Relaxed surfaces of Ge7S3 (P-3)

Miller indices refer to the conventional cell with roughly a = 6.9 Å, c = 12.3 Å. A slab's termination, or an adsorbate's site, needn't be the most stable one. Unless it was free, the lattice is the bulk crystal's, which may come from another functional.

A (10-10) slab (28 Ge and 12 S atoms), relaxed in r2SCAN:
40
Lattice="6.9471 0 0 0 12.0124 0 0 0 23.9273" pbc="T T F"
Ge 0.342 10.65 6.586
Ge 2.494 2.17 6.667
Ge 0.429 1.014 7.354
S 2.034 4.317 7.409
S 4.798 7.821 7.35
Ge 5.111 9.983 7.5
S 5.594 4.253 8.679
Ge 5.688 2.012 8.826
Ge 3.357 1.232 8.854
Ge 1.176 9.938 8.893
Ge 3.451 4.776 9.037
S 1.323 7.691 8.955
Ge 3.446 10.853 9.026
Ge 3.488 7.217 9.113
Ge 6.939 1.264 10.865
Ge 2.341 2.043 10.926
Ge 0.057 10.799 10.94
S 4.516 7.777 11.004
Ge 4.652 10.025 11.009
S 2.636 4.266 11.055
Ge 5.769 1.987 12.918
S 5.904 4.236 12.923
S 0.838 7.747 12.873
Ge 3.416 1.214 12.987
Ge 1.133 9.97 13.002
Ge 3.481 10.749 13.062
Ge 6.933 4.795 14.814
Ge 0.027 1.159 14.902
Ge 0.023 7.236 14.89
Ge 2.298 2.075 15.034
S 2.151 4.321 14.972
Ge 4.733 10.001 15.102
Ge 0.117 10.78 15.073
S 4.827 7.76 15.249
Ge 5.31 2.029 16.427
S 1.44 7.695 16.518
S 5.623 4.192 16.577
Ge 3.044 10.998 16.573
Ge 3.131 1.362 17.341
Ge 0.98 9.843 17.261
